Relaxed structures from a DFT study of an adlayer of NH3 on Ni/Si-terminated NiSi(010) (axes b < a < c)

They can include metastable forms and reference structures, such as a clean host or a free molecule. Learned potentials proposed many of the starting structures, and made any amorphous part.

A slab (H18N6Ni40Si40), relaxed in rev-vdW-DF2 with the first 32 atoms held:
104
Lattice="11.2008 0 0 -5.6004 10.3126 0 0 0 22.5" pbc="T T F"
Ni 1.742 0.04 6
Ni 7.342 0.04 6
Si -0.473 0.931 6
Si 5.128 0.931 6
Ni 1.058 2.618 6
Ni 6.659 2.618 6
Si 3.273 3.509 6
Si 8.873 3.509 6
Ni 1.742 5.196 6
Ni 7.343 5.196 6
Si -0.473 6.087 6
Si 5.128 6.087 6
Ni 1.058 7.774 6
Ni 6.659 7.774 6
Si -2.328 8.666 6
Si 3.273 8.666 6
Si 2.328 1.647 7.682
Si 7.928 1.647 7.682
Ni -1.058 2.538 7.682
Ni 4.542 2.538 7.682
Si 0.473 4.225 7.682
Si 6.073 4.225 7.682
Ni -1.742 5.117 7.682
Ni 3.858 5.117 7.682
Si -3.273 6.803 7.682
Si 2.328 6.803 7.682
Ni -1.058 7.695 7.682
Ni 4.542 7.695 7.682
Si 0.473 9.382 7.682
Si 6.073 9.382 7.682
Ni -1.742 10.273 7.682
Ni 3.858 10.273 7.682
Si -0.466 0.915 9.343
Si 5.178 0.937 9.305
Ni 1.04 2.628 9.336
Ni 6.654 2.638 9.323
Si 8.846 3.518 9.35
Si -0.466 6.109 9.334
Ni 1.062 7.782 9.334
Ni 6.642 7.778 9.335
Si -2.352 8.634 9.336
Ni 1.727 0.033 9.383
Ni 7.363 0.048 9.379
Si 3.274 3.537 9.351
Ni 1.74 5.228 9.405
Ni 7.324 5.217 9.431
Si 5.132 6.085 9.354
Si 3.279 8.659 9.367
Ni -1.722 10.261 10.892
Si 2.389 1.677 10.956
Ni -1.102 2.519 11.015
Ni 4.551 2.497 11.003
Si 0.395 4.202 10.986
Ni 3.894 5.129 11.049
Ni -1.742 5.16 11.011
Si 0.486 9.298 11.022
Ni 3.891 10.274 11.049
Si 7.907 1.666 11.065
Si 6.063 4.129 11.087
Si -3.267 6.907 11.085
Si 2.346 6.868 11.101
Ni -1.076 7.691 11.056
Ni 4.538 7.683 11.063
Si 6.098 9.286 11.082
Ni 7.316 0.04 12.503
Ni 1.783 0.123 12.468
Ni 1.078 2.665 12.476
Ni 1.737 5.169 12.455
Ni 7.358 5.244 12.484
Si 5.152 0.815 12.608
Si -0.343 0.96 12.584
Si 8.77 3.51 12.606
Si -0.31 6.091 12.577
Si 5.313 6.136 12.593
Ni 6.668 2.573 12.745
Si 3.19 3.433 12.658
Si 3.258 8.699 12.729
Si -2.24 8.821 12.73
Ni 1.117 7.827 12.752
Ni 6.822 7.862 12.811
H 9.21 1.652 14.311
H 3.821 5.099 14.335
N -1.187 5.9 14.336
N 4.372 5.986 14.343
N 10.005 0.981 14.383
H -1.582 4.937 14.396
H -1.987 6.567 14.361
H 3.694 6.78 14.377
H 9.616 0.044 14.611
N 6.089 2.975 14.734
H 5.068 3.123 14.743
N 0.611 8.39 14.735
N 6.259 8.393 14.764
H 5.237 8.548 14.797
H -0.38 8.682 14.77
H 1.171 9.242 14.87
H -4.47 9.297 14.896
H -0.537 1.312 15.099
H 6.568 3.826 15.05
H -0.544 6.075 15.117
H 4.995 6.016 15.159
H 6.3 2.211 15.383
H 0.819 7.757 15.517
H 6.539 7.776 15.535

A slab (H24N8Ni40Si40), relaxed in rev-vdW-DF2 with the first 32 atoms held:
112
Lattice="11.2008 0 0 -5.6004 10.3126 0 0 0 22.5" pbc="T T F"
Ni 1.742 0.04 6
Ni 7.342 0.04 6
Si -0.473 0.931 6
Si 5.128 0.931 6
Ni 1.058 2.618 6
Ni 6.659 2.618 6
Si 3.273 3.509 6
Si 8.873 3.509 6
Ni 1.742 5.196 6
Ni 7.343 5.196 6
Si -0.473 6.087 6
Si 5.128 6.087 6
Ni 1.058 7.774 6
Ni 6.659 7.774 6
Si -2.328 8.666 6
Si 3.273 8.666 6
Si 2.328 1.647 7.682
Si 7.928 1.647 7.682
Ni -1.058 2.538 7.682
Ni 4.542 2.538 7.682
Si 0.473 4.225 7.682
Si 6.073 4.225 7.682
Ni -1.742 5.117 7.682
Ni 3.858 5.117 7.682
Si -3.273 6.803 7.682
Si 2.328 6.803 7.682
Ni -1.058 7.695 7.682
Ni 4.542 7.695 7.682
Si 0.473 9.382 7.682
Si 6.073 9.382 7.682
Ni -1.742 10.273 7.682
Ni 3.858 10.273 7.682
Si -0.459 0.927 9.334
Si 5.142 0.927 9.334
Ni 1.046 2.625 9.32
Ni 6.647 2.626 9.32
Si -0.459 6.083 9.334
Si 5.142 6.083 9.334
Ni 1.046 7.782 9.32
Ni 6.647 7.782 9.32
Ni 1.738 0.056 9.413
Ni 7.338 0.055 9.412
Si 3.26 3.513 9.352
Si 8.861 3.513 9.352
Ni 1.738 5.212 9.413
Ni 7.338 5.212 9.413
Si -2.34 8.669 9.352
Si 3.26 8.669 9.352
Ni -1.07 2.511 11.027
Ni 4.531 2.512 11.027
Si 0.462 4.129 11.043
Si 6.062 4.13 11.043
Ni -1.716 5.131 11.019
Ni 3.884 5.131 11.018
Ni -1.069 7.668 11.027
Ni 4.531 7.668 11.027
Si 0.462 9.286 11.043
Si 6.062 9.286 11.043
Ni -1.716 10.287 11.019
Ni 3.884 10.288 11.018
Si 2.34 1.716 11.056
Si 7.94 1.716 11.056
Si -3.26 6.872 11.056
Si 2.34 6.872 11.056
Ni 1.748 0.062 12.455
Ni 7.348 0.062 12.455
Ni 1.748 5.218 12.455
Ni 7.348 5.218 12.455
Si -0.326 0.938 12.574
Si 5.274 0.938 12.574
Si -0.326 6.094 12.574
Si 5.274 6.094 12.574
Ni 1.127 2.657 12.732
Ni 6.726 2.657 12.73
Si 3.248 3.532 12.665
Si 8.848 3.532 12.664
Ni 1.126 7.813 12.731
Ni 6.727 7.813 12.73
Si -2.352 8.688 12.664
Si 3.248 8.688 12.664
N 4.362 0.867 14.354
N 9.962 0.868 14.354
H 3.674 1.654 14.351
H 9.275 1.656 14.351
H -1.77 5.126 14.408
H 3.828 5.128 14.408
N -1.238 6.023 14.354
N 4.362 6.024 14.354
H -1.928 6.81 14.351
H 3.675 6.812 14.352
H -1.771 10.283 14.408
H 3.826 10.285 14.407
N 0.639 3.198 14.724
N 6.237 3.199 14.723
N 0.639 8.354 14.724
N 6.238 8.355 14.723
H -0.374 3.371 14.828
H 5.224 3.371 14.826
H 1.13 4.1 14.792
H 6.728 4.101 14.791
H -0.374 8.527 14.828
H 5.225 8.528 14.827
H -4.472 9.257 14.79
H 1.13 9.256 14.791
H 4.998 0.958 15.155
H 10.598 0.957 15.155
H -0.602 6.115 15.155
H 4.998 6.113 15.155
H 0.97 2.598 15.49
H 6.568 2.599 15.49
H 0.97 7.755 15.491
H 6.57 7.757 15.49
